Relaxed crystal structures

La5Sb4Br (Immm), relaxed in r2SCAN+rVV10:
{"group": "Immm", "cell": {"a": 4.595, "b": 6.452, "c": 22.754}, "sites": [["La", "2a", 0, 0, 0], ["La", "4i", 0, 0, 0.2001], ["La", "4i", 0, 0, 0.3971], ["Sb", "4j", 0.5, 0, 0.0982], ["Sb", "4j", 0.5, 0, 0.3014], ["Br", "2d", 0.5, 0, 0.5]]}

La5Sb4I (Immm), relaxed in r2SCAN+rVV10:
{"group": "Immm", "cell": {"a": 4.621, "b": 6.505, "c": 23.032}, "sites": [["La", "2a", 0, 0, 0], ["La", "4i", 0, 0, 0.1993], ["La", "4i", 0, 0, 0.3924], ["Sb", "4j", 0.5, 0, 0.0982], ["Sb", "4j", 0.5, 0, 0.2988], ["I", "2d", 0.5, 0, 0.5]]}

La5As4Te (Immm), relaxed in r2SCAN+rVV10:
{"group": "Immm", "cell": {"a": 4.389, "b": 6.242, "c": 22.085}, "sites": [["La", "2a", 0, 0, 0], ["La", "4i", 0, 0, 0.1989], ["La", "4i", 0, 0, 0.3904], ["As", "4j", 0.5, 0, 0.0992], ["As", "4j", 0.5, 0, 0.2978], ["Te", "2d", 0.5, 0, 0.5]]}
